Relaxed structures from a DFT study of interstitial Na at the intrinsic stacking fault on (111) in InP (F-43m)

They can include metastable forms, forms that only their symmetry keeps from distorting, and reference structures, such as a clean host or a free molecule. Many lattices were held, and may come from another functional. Learned potentials proposed many of the starting structures, and made any amorphous part.

A periodic cell with the fault and a point defect at one site (96 In, 1 Na and 96 P atoms, charge +1), relaxed in r2SCAN:
193
Lattice="12.6145 -7.283 0 0 14.566 0 0 0 27.4822" pbc="T T T"
P 6.305 -3.639 2.555
P 10.514 -3.643 2.556
P 4.203 0.001 2.56
P 8.409 -0.001 2.561
P 2.102 3.64 2.56
P 6.304 3.64 2.56
P 10.507 3.64 2.556
P 0.001 7.28 2.556
P 4.203 7.284 2.561
P 8.406 7.28 2.556
P 12.611 7.282 2.561
P 2.102 10.927 2.556
In 8.408 -4.856 3.398
In 2.101 -1.212 3.414
In 6.305 -1.213 3.414
In 10.514 -1.216 3.41
In 0 2.426 3.414
In 4.203 2.427 3.416
In 8.406 2.427 3.414
In 2.102 6.068 3.414
In 6.304 6.067 3.414
In 10.508 6.067 3.411
In -0.001 9.71 3.398
In 4.204 9.713 3.41
P 8.408 -4.856 5.973
P 2.1 -1.212 5.992
P 6.306 -1.212 5.993
P 10.516 -1.217 5.988
P 0.001 2.425 5.992
P 4.203 2.427 5.995
P 8.406 2.426 5.992
P 12.613 2.427 5.972
P 2.103 6.068 5.993
P 6.304 6.067 5.992
P 10.505 6.065 5.988
P 4.204 9.716 5.988
In 4.203 -2.423 6.845
In 8.411 -2.432 6.827
In 2.102 1.214 6.849
In 6.304 1.214 6.848
In 10.515 1.214 6.827
In 0.003 4.852 6.845
In 4.204 4.853 6.849
In 8.404 4.852 6.846
In 12.611 4.85 6.827
In 2.099 8.501 6.827
In 6.309 8.5 6.827
In 10.506 8.496 6.827
P 4.203 -2.42 9.427
P 8.413 -2.441 9.404
P 2.104 1.215 9.434
P 6.304 1.215 9.434
P 10.524 1.217 9.404
P 12.609 4.843 9.404
P 0.005 4.851 9.427
P 4.204 4.853 9.434
P 8.402 4.851 9.429
P 2.093 8.506 9.404
P 6.315 8.506 9.404
P 10.499 8.499 9.404
In 8.424 -0.009 10.222
In 4.204 7.301 10.223
In 12.6 7.275 10.224
In 6.307 -3.637 10.272
In 10.515 -3.645 10.272
In 4.205 0.001 10.299
In 2.103 3.641 10.299
In 6.305 3.64 10.3
In 10.508 3.638 10.273
In 0.004 7.281 10.272
In 8.405 7.281 10.273
In 2.1 10.929 10.272
P 8.515 -0.061 12.809
P 12.515 7.225 12.812
P 4.205 7.404 12.81
P 10.531 -3.656 12.858
P 6.309 -3.618 12.857
P 4.207 0.035 12.899
P 2.133 3.626 12.898
P 6.276 3.623 12.9
P 10.493 3.628 12.858
P 0.022 7.272 12.857
P 8.389 7.273 12.858
P 2.099 10.948 12.858
In 8.43 -2.464 13.732
In 4.204 -2.412 13.728
In 1.948 1.125 13.658
In 6.469 1.12 13.659
In 10.554 1.213 13.732
In 0.013 4.847 13.728
In 8.395 4.847 13.728
In 12.594 4.822 13.733
In 4.205 5.041 13.66
In 2.082 8.532 13.732
In 6.328 8.533 13.732
In 10.473 8.495 13.733
Na 4.218 2.432 14.962
P 10.511 -6.065 16.309
P 8.407 -2.431 16.309
P 12.598 -2.418 16.307
P 2.087 1.204 16.296
P 6.328 1.203 16.298
P 10.515 1.218 16.309
P 4.206 4.878 16.298
P 8.428 4.866 16.307
P 2.099 8.496 16.309
P 6.312 8.497 16.309
P 0.003 12.135 16.309
P 4.205 12.119 16.307
In 10.506 -3.642 17.18
In 4.206 -0.046 17.197
In 8.437 -0.015 17.187
In 12.613 0.005 17.18
In 10.519 3.642 17.18
In 2.063 3.665 17.197
In 6.35 3.665 17.199
In 4.206 7.313 17.187
In 8.413 7.288 17.18
In 12.592 7.27 17.185
In 2.099 10.92 17.18
In 6.31 10.92 17.18
P 10.509 -3.641 19.747
P 0 0 19.749
P 12.612 0.001 19.748
P 10.514 3.642 19.748
P 8.411 7.284 19.748
P 2.101 10.922 19.747
P 6.307 10.922 19.747
P 4.204 -0.001 19.754
P 8.409 0 19.75
P 2.101 3.642 19.754
P 6.308 3.642 19.756
P 4.204 7.283 19.75
In 8.409 -4.855 20.613
In 12.608 -4.856 20.612
In 6.31 -1.219 20.612
In 10.513 -1.215 20.612
In 4.204 2.427 20.611
In 8.416 2.427 20.612
In 2.099 6.074 20.612
In 6.31 6.075 20.612
In 10.511 6.069 20.611
In -0.001 9.711 20.613
In 4.204 9.712 20.612
In 2.099 13.347 20.612
P 8.409 -4.855 23.182
P 2.101 -1.214 23.18
P 6.307 -1.214 23.18
P 10.511 -1.214 23.18
P -0.001 2.427 23.18
P 4.204 2.428 23.18
P 8.408 2.427 23.18
P 2.101 6.069 23.18
P 6.306 6.069 23.18
P 10.511 6.069 23.18
P -0.001 9.71 23.182
P 4.204 9.71 23.18
In 10.511 -6.069 24.04
In 4.203 -2.428 24.038
In 8.41 -2.428 24.04
In 2.101 1.214 24.039
In 6.307 1.213 24.04
In 10.511 1.214 24.04
In -0.001 4.855 24.038
In 4.203 4.856 24.04
In 8.409 4.856 24.038
In 12.613 4.855 24.04
In 2.102 8.498 24.04
In 6.306 8.497 24.04
P 4.203 -2.426 26.609
P 8.409 -2.428 26.611
P 2.1 1.213 26.611
P 6.306 1.213 26.611
P 10.51 1.213 26.611
P 0 4.854 26.609
P 4.203 4.855 26.611
P 8.406 4.854 26.609
P 12.612 4.855 26.611
P 2.101 8.497 26.611
P 6.305 8.497 26.611
P 10.51 8.496 26.611
In 6.305 -3.64 27.464
In 10.512 -3.642 27.465
In 4.203 0 27.467
In 8.408 -0.001 27.468
In 2.101 3.641 27.467
In 6.305 3.641 27.467
In 10.509 3.641 27.465
In -0.001 7.281 27.464
In 4.203 7.283 27.468
In 8.407 7.281 27.465
In 12.613 7.283 27.468
In 2.101 10.926 27.465

A periodic cell with the fault and a point defect at one site (96 In, 1 Na and 96 P atoms, charge +1), relaxed in r2SCAN:
193
Lattice="12.6145 -7.283 0 0 14.566 0 0 0 27.4822" pbc="T T T"
P 0.004 0.001 2.547
P 8.406 0 2.547
P 4.205 7.277 2.547
P 6.308 -3.64 2.557
P 10.514 -3.645 2.558
P 4.205 0 2.557
P 2.104 3.639 2.557
P 6.306 3.639 2.556
P 10.51 3.638 2.558
P 0.002 7.28 2.557
P 8.407 7.28 2.558
P 2.102 10.925 2.558
In 2.102 -1.211 3.407
In 6.308 -1.211 3.407
In 10.507 -1.213 3.394
In 0.004 2.423 3.407
In 4.205 2.426 3.41
In 8.406 2.423 3.407
In 2.107 6.066 3.407
In 6.303 6.066 3.407
In 10.518 6.071 3.394
In 0 9.709 3.405
In 4.205 9.703 3.394
In 8.409 9.709 3.405
P 2.1 -1.207 5.99
P 6.307 -1.206 5.99
P 10.494 -1.206 5.971
P 0.005 2.421 5.99
P 4.204 2.427 5.993
P 8.402 2.422 5.99
P 2.109 6.065 5.99
P 6.299 6.064 5.989
P 10.529 6.078 5.971
P -0.001 9.709 5.986
P 4.204 9.69 5.972
P 8.408 9.709 5.986
In 10.511 -6.065 6.837
In 8.404 -2.431 6.837
In 12.599 -2.421 6.787
In 10.51 1.217 6.837
In 8.424 4.863 6.786
In 2.098 8.493 6.837
In 6.31 8.493 6.837
In 0.004 12.134 6.837
In 4.204 12.122 6.788
In 2.108 1.217 6.858
In 6.299 1.217 6.859
In 4.204 4.846 6.858
P 10.53 -6.056 9.416
P 8.388 -2.417 9.416
P 12.512 -2.369 9.368
P 10.49 1.226 9.416
P 8.513 4.916 9.367
P 2.099 8.475 9.417
P 6.306 8.474 9.416
P 4.203 12.024 9.369
P 0.019 12.149 9.416
P 2.129 1.232 9.453
P 6.276 1.234 9.453
P 4.204 4.821 9.453
In 4.203 -0.177 10.218
In 1.944 3.732 10.217
In 6.466 3.736 10.216
In 10.471 -3.641 10.292
In 0.012 0.008 10.288
In 8.393 0.008 10.288
In 12.593 0.035 10.292
In 10.551 3.641 10.291
In 4.203 7.267 10.288
In 8.428 7.319 10.291
In 2.082 10.891 10.291
In 6.325 10.891 10.291
Na 4.214 2.44 11.527
P 6.31 -3.639 12.867
P 10.509 -3.644 12.868
P 4.204 -0.017 12.855
P 8.425 -0.009 12.866
P 10.512 3.638 12.867
P 2.083 3.654 12.855
P 6.326 3.655 12.856
P 0.001 7.288 12.868
P 4.203 7.304 12.867
P 8.405 7.288 12.868
P 12.595 7.274 12.866
P 2.097 10.927 12.868
In 8.411 -2.431 13.744
In 12.589 -2.412 13.748
In 10.516 1.215 13.744
In 8.434 4.872 13.749
In 12.61 4.851 13.743
In 2.098 8.503 13.744
In 6.308 8.503 13.743
In 10.504 8.498 13.743
In 4.204 12.113 13.748
In 2.06 1.192 13.759
In 6.347 1.193 13.761
In 4.204 4.904 13.762
P 10.511 -6.068 16.317
P 8.408 -2.428 16.317
P 12.611 -2.425 16.317
P 2.101 1.214 16.322
P 6.307 1.214 16.323
P 10.511 1.215 16.317
P 4.204 4.857 16.324
P 8.412 4.858 16.318
P 2.1 8.497 16.317
P 6.307 8.497 16.316
P 0 12.139 16.316
P 4.204 12.136 16.317
In 6.308 -3.642 17.179
In 10.509 -3.642 17.179
In 4.204 -0.004 17.177
In 8.415 -0.003 17.181
In 12.613 0.003 17.179
In 2.097 3.644 17.177
In 6.311 3.645 17.177
In 10.514 3.641 17.179
In 4.204 7.29 17.181
In 8.409 7.287 17.179
In 12.609 7.281 17.18
In 2.1 10.924 17.179
P 6.306 -3.642 19.747
P 10.511 -3.641 19.747
P 0 0 19.748
P 4.204 -0.001 19.744
P 8.409 0 19.748
P 2.101 3.642 19.745
P 6.308 3.642 19.744
P 10.512 3.642 19.747
P -0.001 7.283 19.747
P 4.204 7.283 19.749
P 8.41 7.283 19.747
P 2.102 10.924 19.747
In 8.409 -4.855 20.606
In 2.102 -1.215 20.606
In 6.307 -1.215 20.606
In 10.512 -1.214 20.607
In -0.001 2.428 20.606
In 4.205 2.428 20.601
In 8.41 2.428 20.606
In 2.101 6.07 20.606
In 6.308 6.07 20.606
In 10.512 6.069 20.607
In 0 9.711 20.606
In 4.205 9.711 20.607
P 8.41 -4.856 23.177
P 2.103 -1.215 23.177
P 6.307 -1.215 23.177
P 10.513 -1.214 23.179
P 0 2.427 23.178
P 4.205 2.427 23.172
P 8.41 2.427 23.177
P 2.102 6.069 23.177
P 6.308 6.068 23.177
P 10.513 6.069 23.178
P 0 9.71 23.177
P 4.205 9.71 23.179
In 10.512 -6.069 24.033
In 4.205 -2.428 24.034
In 8.41 -2.428 24.033
In 2.104 1.214 24.031
In 6.306 1.213 24.03
In 10.513 1.214 24.033
In 0.001 4.854 24.034
In 4.205 4.854 24.03
In 8.411 4.855 24.034
In 2.103 8.497 24.033
In 6.308 8.496 24.033
In 0 12.137 24.033
P 4.205 -2.428 26.609
P 8.411 -2.43 26.607
P 2.105 1.214 26.605
P 6.306 1.213 26.604
P 10.514 1.212 26.608
P 0.001 4.853 26.609
P 4.205 4.852 26.604
P 8.41 4.854 26.609
P 2.102 8.497 26.608
P 6.308 8.497 26.608
P 10.511 8.495 26.607
P -0.001 12.136 26.608
In 6.308 -3.641 27.461
In 10.514 -3.644 27.462
In 0.002 0 27.453
In 4.206 -0.001 27.461
In 8.409 0 27.453
In 2.104 3.64 27.461
In 6.307 3.64 27.46
In 10.511 3.639 27.462
In 0.002 7.281 27.461
In 4.205 7.28 27.453
In 8.408 7.281 27.462
In 2.102 10.925 27.462

A periodic cell with the fault and a point defect at one site (96 In, 1 Na and 96 P atoms, charge +1), relaxed in r2SCAN:
193
Lattice="12.6145 -7.283 0 0 14.566 0 0 0 27.4822" pbc="T T T"
P 6.312 -3.645 2.551
P 10.512 -3.636 2.551
P 0.003 0.002 2.553
P 4.21 -0.007 2.551
P 8.417 0.001 2.554
P 2.099 3.649 2.551
P 6.321 3.649 2.55
P 10.522 3.647 2.551
P 0 7.288 2.551
P 4.21 7.288 2.554
P 8.42 7.288 2.551
P 2.108 10.921 2.551
In 4.21 2.43 3.349
In 8.415 -4.853 3.406
In 12.611 -4.853 3.394
In 6.317 -1.219 3.394
In 10.518 -1.212 3.408
In 8.424 2.43 3.394
In 2.103 6.08 3.394
In 6.317 6.08 3.393
In 10.517 6.071 3.408
In 0.006 9.713 3.406
In 4.21 9.715 3.408
In 2.103 13.348 3.394
P 4.213 2.433 5.944
P 8.417 -4.851 5.986
P 12.593 -4.842 5.976
P 6.321 -1.24 5.976
P 10.521 -1.211 5.988
P 8.447 2.441 5.976
P 2.087 6.094 5.976
P 6.338 6.095 5.975
P 10.519 6.072 5.988
P 0.007 9.715 5.986
P 4.213 9.716 5.988
P 2.104 13.326 5.976
In 8.431 -2.432 6.85
In 2.039 1.177 6.793
In 6.387 1.176 6.793
In 4.213 4.946 6.792
In 8.421 4.861 6.849
In 4.213 -2.427 6.85
In 10.534 1.211 6.85
In 0.005 4.861 6.85
In 12.609 4.85 6.85
In 2.109 8.518 6.85
In 6.316 8.517 6.85
In 10.506 8.494 6.85
Na 4.216 2.441 8.576
P 10.515 -6.058 9.425
P 8.416 -2.43 9.425
P 12.594 -2.406 9.425
P 2.07 1.196 9.446
P 6.359 1.195 9.447
P 10.526 1.225 9.425
P 4.214 4.913 9.448
P 8.447 4.877 9.424
P 2.102 8.504 9.425
P 6.324 8.504 9.426
P 0.011 12.136 9.425
P 4.213 12.11 9.425
In 6.323 -3.644 10.308
In 10.509 -3.64 10.308
In 8.469 -0.025 10.321
In 10.531 3.644 10.308
In 0.005 7.299 10.308
In 4.213 7.35 10.322
In 8.421 7.298 10.308
In 12.573 7.26 10.32
In 2.102 10.922 10.308
In 4.214 -0.077 10.356
In 2.04 3.69 10.358
In 6.388 3.69 10.358
P 6.315 -3.638 12.881
P 10.518 -3.639 12.882
P 0 0 12.888
P 4.211 -0.004 12.91
P 8.423 0 12.888
P 2.102 3.649 12.911
P 6.32 3.649 12.911
P 10.519 3.644 12.881
P 0.007 7.287 12.881
P 4.211 7.295 12.889
P 8.415 7.287 12.881
P 2.108 10.928 12.881
In 10.513 -6.064 13.752
In 8.416 -2.43 13.752
In 12.606 -2.417 13.761
In 2.099 1.211 13.753
In 6.322 1.211 13.753
In 10.523 1.22 13.752
In 4.21 4.87 13.753
In 8.429 4.866 13.761
In 2.104 8.503 13.753
In 6.318 8.503 13.753
In 0.006 12.136 13.752
In 4.211 12.126 13.761
P 10.516 -6.066 16.325
P 4.209 -2.429 16.331
P 8.413 -2.426 16.325
P 2.106 1.216 16.324
P 6.313 1.216 16.325
P 10.517 1.218 16.325
P 0.001 4.859 16.331
P 4.209 4.859 16.325
P 8.417 4.86 16.331
P 2.106 8.499 16.326
P 6.313 8.499 16.326
P 0.005 12.14 16.325
In 6.313 -3.641 17.185
In 10.514 -3.64 17.185
In 0.003 0.002 17.182
In 4.209 0.001 17.179
In 8.416 0.002 17.182
In 2.106 3.645 17.18
In 6.313 3.645 17.18
In 10.519 3.644 17.185
In 0.003 7.287 17.185
In 4.209 7.288 17.182
In 8.415 7.288 17.185
In 2.105 10.925 17.185
P 4.208 0.002 19.75
P 2.105 3.643 19.75
P 6.31 -3.64 19.754
P 10.514 -3.64 19.754
P 0.003 0.002 19.751
P 8.412 0.002 19.751
P 6.31 3.643 19.75
P 10.516 3.643 19.754
P 0.003 7.285 19.754
P 4.208 7.285 19.751
P 8.413 7.285 19.754
P 2.105 10.926 19.754
In 8.412 -4.854 20.609
In 2.105 -1.212 20.606
In 6.31 -1.212 20.606
In 10.514 -1.212 20.607
In 0.003 2.429 20.606
In 4.208 2.429 20.606
In 8.412 2.429 20.606
In 2.105 6.07 20.606
In 6.31 6.07 20.606
In 10.515 6.071 20.607
In 0.003 9.712 20.609
In 4.208 9.712 20.607
P 8.412 -4.854 23.182
P 2.105 -1.212 23.179
P 6.309 -1.212 23.179
P 10.514 -1.212 23.18
P 0.003 2.429 23.179
P 4.207 2.429 23.179
P 8.411 2.429 23.179
P 2.105 6.07 23.179
P 6.309 6.07 23.179
P 10.515 6.071 23.18
P 0.002 9.712 23.182
P 4.207 9.711 23.18
In 10.515 -6.067 24.031
In 4.207 -2.427 24.029
In 8.411 -2.426 24.031
In 2.105 1.216 24.031
In 6.309 1.215 24.031
In 10.513 1.216 24.031
In 0.002 4.857 24.029
In 4.207 4.857 24.031
In 8.413 4.857 24.03
In 2.105 8.497 24.031
In 6.309 8.497 24.031
In 0.003 12.14 24.031
P 10.517 -6.066 26.606
P 4.208 -2.429 26.605
P 8.411 -2.426 26.606
P 2.106 1.216 26.607
P 6.31 1.215 26.608
P 10.514 1.217 26.606
P 0.001 4.858 26.605
P 4.208 4.857 26.608
P 8.415 4.858 26.605
P 2.105 8.497 26.606
P 6.311 8.496 26.606
P 0.005 12.14 26.606
In 6.31 -3.642 27.454
In 10.513 -3.639 27.455
In 0.003 0.001 27.456
In 4.208 -0.001 27.451
In 8.413 0.001 27.456
In 2.103 3.645 27.451
In 6.313 3.645 27.451
In 10.518 3.645 27.454
In 0.001 7.286 27.454
In 4.208 7.285 27.456
In 8.415 7.286 27.454
In 2.106 10.924 27.455

A periodic cell with the fault and a point defect at one site (96 In, 1 Na and 96 P atoms, charge +1), relaxed in r2SCAN:
193
Lattice="12.6145 -7.283 0 0 14.566 0 0 0 27.4822" pbc="T T T"
In 8.419 -0.008 0.004
In 4.204 7.293 0.004
In 12.604 7.275 0.003
P 6.309 -3.643 2.56
P 10.513 -3.645 2.56
P 4.206 -0.003 2.566
P 8.414 -0.005 2.572
P 2.103 3.639 2.566
P 6.308 3.639 2.566
P 10.512 3.638 2.56
P 0.002 7.281 2.56
P 4.206 7.285 2.572
P 8.409 7.281 2.56
P 12.611 7.278 2.572
P 2.102 10.923 2.56
In 6.308 -1.217 3.419
In 10.518 -1.219 3.419
In 0 2.425 3.419
In 4.206 2.425 3.42
In 8.411 2.426 3.419
In 2.103 6.067 3.419
In 6.309 6.067 3.419
In 10.508 6.064 3.42
In 0.001 9.708 3.416
In 4.206 9.714 3.419
In 8.41 9.708 3.416
In 2.103 13.349 3.419
P 8.41 -4.857 5.991
P 2.104 -1.214 5.993
P 6.307 -1.214 5.993
P 10.517 -1.218 5.993
P 0.002 2.426 5.993
P 4.206 2.426 5.995
P 8.409 2.426 5.993
P 2.104 6.066 5.993
P 6.307 6.066 5.994
P 10.509 6.065 5.993
P 0.001 9.709 5.991
P 4.206 9.714 5.993
In 10.514 -6.072 6.839
In 4.206 -2.426 6.849
In 8.411 -2.428 6.84
In 2.104 1.212 6.848
In 6.308 1.212 6.848
In 10.512 1.211 6.839
In 0.004 4.852 6.849
In 4.206 4.853 6.848
In 8.408 4.852 6.849
In 2.105 8.495 6.84
In 6.307 8.495 6.839
In 0.001 12.138 6.839
P 10.516 -6.071 9.415
P 4.204 -2.426 9.426
P 8.408 -2.424 9.415
P 2.105 1.215 9.427
P 6.306 1.214 9.427
P 10.508 1.212 9.415
P 0.002 4.854 9.426
P 4.205 4.853 9.427
P 8.408 4.854 9.426
P 2.106 8.493 9.415
P 6.304 8.494 9.415
P 0.001 12.142 9.415
In 10.507 -3.643 10.264
In 0.003 0.001 10.279
In 4.205 0.001 10.284
In 8.407 0.001 10.28
In 12.613 0.005 10.264
In 2.104 3.641 10.284
In 6.306 3.641 10.283
In 10.518 3.64 10.264
In 4.205 7.28 10.28
In 8.411 7.289 10.263
In 2.099 10.92 10.264
In 6.311 10.921 10.264
P 10.497 -3.644 12.847
P 12.609 0.014 12.847
P 10.524 3.639 12.847
P 8.411 7.298 12.847
P 2.091 10.916 12.847
P 6.315 10.916 12.848
P 0.002 0.003 12.866
P 4.203 0.003 12.875
P 8.405 0.002 12.867
P 2.102 3.641 12.875
P 6.304 3.642 12.874
P 4.203 7.28 12.867
In 10.513 -6.065 13.714
In 8.403 -2.426 13.715
In 12.597 -2.418 13.66
In 2.098 1.214 13.733
In 6.307 1.214 13.732
In 10.507 1.218 13.714
In 4.203 4.859 13.731
In 8.424 4.866 13.658
In 2.099 8.494 13.715
In 6.306 8.494 13.715
In 0.002 12.14 13.714
In 4.203 12.122 13.662
P 12.488 -2.353 16.25
P 8.536 4.933 16.248
P 10.532 -6.05 16.3
P 8.383 -2.415 16.3
P 2.125 1.232 16.328
P 6.281 1.233 16.328
P 10.488 1.232 16.3
P 4.204 4.83 16.327
P 2.097 8.473 16.3
P 6.308 8.473 16.3
P 4.203 12.001 16.251
P 0.023 12.152 16.3
In 4.203 -0.209 17.092
In 1.913 3.753 17.091
In 6.499 3.756 17.09
In 10.46 -3.64 17.18
In 0.01 0.01 17.173
In 8.395 0.009 17.172
In 12.589 0.047 17.179
In 10.562 3.642 17.179
In 4.203 7.272 17.172
In 8.432 7.332 17.179
In 2.075 10.885 17.179
In 6.331 10.885 17.179
Na 4.211 2.444 18.036
P 12.612 -7.282 19.743
P 6.303 -3.639 19.747
P 10.511 -3.64 19.747
P 4.202 0.027 19.726
P 8.407 0.001 19.743
P 12.612 -0.001 19.747
P 2.12 3.631 19.726
P 6.286 3.632 19.726
P 10.508 3.643 19.747
P 4.202 7.284 19.743
P 8.407 7.283 19.747
P 2.101 10.927 19.747
In 8.407 -4.854 20.615
In 2.101 -1.208 20.601
In 6.303 -1.208 20.601
In 10.508 -1.212 20.609
In 0.002 2.427 20.601
In 8.403 2.426 20.601
In 12.612 2.428 20.614
In 2.103 6.067 20.602
In 6.301 6.068 20.602
In 10.511 6.071 20.609
In 4.202 9.71 20.609
In 4.202 2.429 20.838
P 12.611 -4.853 23.173
P 6.303 -1.218 23.173
P 10.51 -1.215 23.179
P 8.409 2.43 23.174
P 12.612 2.426 23.182
P 2.096 6.068 23.174
P 6.309 6.068 23.174
P 10.51 6.068 23.178
P 4.203 9.71 23.179
P 8.407 9.71 23.182
P 2.102 13.348 23.173
P 4.203 2.427 23.337
In 8.409 -2.429 24.04
In 12.611 -2.428 24.044
In 10.511 1.212 24.04
In 8.41 4.856 24.044
In 12.611 4.854 24.04
In 2.101 8.497 24.04
In 6.305 8.497 24.04
In 10.509 8.495 24.04
In 4.203 12.136 24.044
In 2.058 1.188 24.077
In 6.347 1.188 24.077
In 4.203 4.903 24.077
P 8.409 -2.429 26.611
P 12.613 -2.429 26.613
P 2.093 1.207 26.638
P 6.315 1.207 26.638
P 10.511 1.211 26.611
P 4.204 4.863 26.638
P 8.41 4.854 26.613
P 2.103 8.495 26.611
P 6.306 8.495 26.611
P 10.512 8.494 26.611
P -0.001 12.137 26.61
P 4.204 12.135 26.613
In 6.308 -3.644 27.47
In 10.51 -3.645 27.47
In 4.204 -0.007 27.477
In 2.097 3.642 27.477
In 6.311 3.642 27.478
In 10.513 3.638 27.47
In 0 7.282 27.47
In 8.408 7.282 27.47
In 2.1 10.922 27.47

A periodic cell with the fault and a point defect at one site (96 In, 1 Na and 96 P atoms, charge +1), relaxed in r2SCAN:
193
Lattice="12.6145 -7.283 0 0 14.566 0 0 0 27.4822" pbc="T T T"
In 6.313 -3.641 0.002
In 10.516 -3.64 0.002
In 0.003 0.002 0
In 4.209 0.002 -0.001
In 8.416 0.001 0.002
In 2.106 3.645 -0.001
In 6.311 3.644 0.001
In 10.513 3.642 0.002
In 0.003 7.288 0.002
In 4.208 7.288 0.001
In 8.41 7.284 0.002
In 2.106 10.927 0.002
P 6.31 -3.64 2.571
P 10.515 -3.641 2.571
P 0.002 0.002 2.57
P 4.206 0.002 2.569
P 8.412 0.001 2.571
P 2.104 3.643 2.569
P 6.308 3.643 2.571
P 10.513 3.643 2.571
P 0.002 7.285 2.571
P 4.207 7.285 2.571
P 8.411 7.284 2.571
P 2.104 10.927 2.571
In 8.412 -4.854 3.425
In 2.104 -1.212 3.426
In 6.309 -1.212 3.424
In 10.514 -1.213 3.425
In 0.003 2.429 3.426
In 4.206 2.429 3.426
In 8.411 2.429 3.425
In 2.104 6.07 3.424
In 6.308 6.07 3.425
In 10.514 6.071 3.424
In 0.002 9.713 3.425
In 4.207 9.713 3.425
P 8.412 -4.854 5.998
P 2.104 -1.212 5.999
P 6.309 -1.212 5.997
P 10.514 -1.212 5.997
P 0.002 2.429 5.999
P 4.206 2.429 5.999
P 8.411 2.429 5.998
P 2.104 6.07 5.997
P 6.309 6.07 5.998
P 10.515 6.071 5.997
P 0.002 9.712 5.998
P 4.207 9.712 5.997
In 10.514 -6.068 6.849
In 4.207 -2.426 6.849
In 8.412 -2.426 6.847
In 6.309 1.215 6.849
In 10.514 1.215 6.848
In 0.002 4.857 6.849
In 4.207 4.857 6.849
In 8.412 4.857 6.847
In 2.105 8.498 6.847
In 6.309 8.498 6.848
In 0.002 12.14 6.849
In 2.104 1.215 6.853
P 10.513 -6.067 9.425
P 4.209 -2.428 9.425
P 8.412 -2.426 9.422
P 2.105 1.216 9.43
P 6.312 1.216 9.424
P 10.514 1.216 9.423
P 0.002 4.859 9.424
P 4.209 4.859 9.424
P 8.413 4.858 9.422
P 2.105 8.499 9.422
P 6.31 8.498 9.423
P 0.002 12.138 9.425
In 6.313 -3.641 10.277
In 10.514 -3.639 10.276
In 0 0 10.275
In 4.211 0 10.275
In 8.415 0.001 10.278
In 2.106 3.648 10.275
In 6.312 3.644 10.274
In 10.513 3.642 10.278
In 0.003 7.288 10.277
In 4.208 7.287 10.278
In 8.411 7.284 10.278
In 2.105 10.925 10.275
P 6.317 -3.641 12.861
P 10.514 -3.637 12.86
P 4.219 -0.003 12.862
P 8.419 0 12.861
P 6.316 3.646 12.859
P 10.513 3.642 12.862
P 2.107 3.655 12.862
P 0.005 7.291 12.861
P 4.21 7.29 12.861
P 8.41 7.283 12.862
P 12.609 7.28 12.862
P 2.107 10.923 12.86
In 10.508 -6.063 13.706
In 8.413 -2.424 13.719
In 12.612 -2.418 13.705
In 2.107 1.216 13.659
In 6.321 1.22 13.705
In 10.517 1.216 13.719
In 4.217 4.864 13.705
In 8.416 4.859 13.719
In 2.107 8.498 13.719
In 6.312 8.499 13.719
In 0.003 12.131 13.706
In 4.212 12.131 13.705
P 10.49 -6.056 16.294
P 8.42 -2.425 16.305
P 12.599 -2.402 16.293
P 2.11 1.217 16.259
P 6.345 1.227 16.292
P 10.52 1.218 16.304
P 4.236 4.88 16.293
P 8.416 4.858 16.305
P 2.11 8.503 16.305
P 6.315 8.5 16.304
P 0.001 12.112 16.294
P 4.22 12.111 16.293
In 4.286 -0.038 17.106
In 2.11 3.729 17.106
In 12.551 7.245 17.108
In 6.329 -3.647 17.166
In 10.518 -3.636 17.165
In 8.432 -0.004 17.166
In 6.318 3.647 17.165
In 10.506 3.637 17.166
In 0.007 7.304 17.166
In 4.213 7.303 17.166
In 8.403 7.28 17.166
In 2.111 10.925 17.165
Na 2.116 1.218 18.889
P 6.314 -3.645 19.741
P 10.492 -3.62 19.741
P 8.424 0.01 19.741
P 10.523 3.638 19.741
P 6.345 3.662 19.741
P 0.001 7.289 19.741
P 4.221 7.289 19.741
P 8.413 7.292 19.741
P 2.111 10.895 19.741
P 4.257 -0.021 19.761
P 2.111 3.694 19.761
P 12.582 7.263 19.762
In 8.408 -4.855 20.619
In 6.367 -1.24 20.634
In 10.519 -1.199 20.619
In 8.429 2.428 20.619
In 10.471 6.044 20.634
In 2.111 6.132 20.634
In 6.318 6.084 20.619
In 0 9.707 20.618
In 4.222 9.707 20.619
In 12.552 -4.809 20.668
In 4.285 2.472 20.667
In 2.112 13.273 20.669
P 8.413 -4.851 23.187
P 2.109 -1.219 23.218
P 6.316 -1.212 23.197
P 10.516 -1.209 23.188
P -0.001 2.435 23.218
P 4.218 2.435 23.217
P 8.418 2.432 23.188
P 2.108 6.075 23.197
P 6.315 6.074 23.188
P 10.516 6.071 23.197
P 0.005 9.711 23.187
P 4.211 9.711 23.188
In 4.22 -2.436 24.062
In 8.42 -2.427 24.057
In 2.109 1.217 24.055
In 6.327 1.214 24.062
In 10.518 1.217 24.054
In 12.612 4.848 24.061
In 0.001 4.872 24.062
In 4.215 4.872 24.061
In 8.412 4.856 24.057
In 2.108 8.504 24.057
In 6.313 8.5 24.054
In 10.504 8.498 24.061
P 10.513 -6.068 26.627
P 4.21 -2.427 26.628
P 8.415 -2.426 26.624
P 2.106 1.216 26.622
P 6.313 1.215 26.627
P 10.515 1.216 26.622
P 0.003 4.86 26.628
P 4.209 4.86 26.627
P 8.412 4.857 26.624
P 2.106 8.501 26.624
P 6.311 8.499 26.622
P 0.001 12.139 26.627
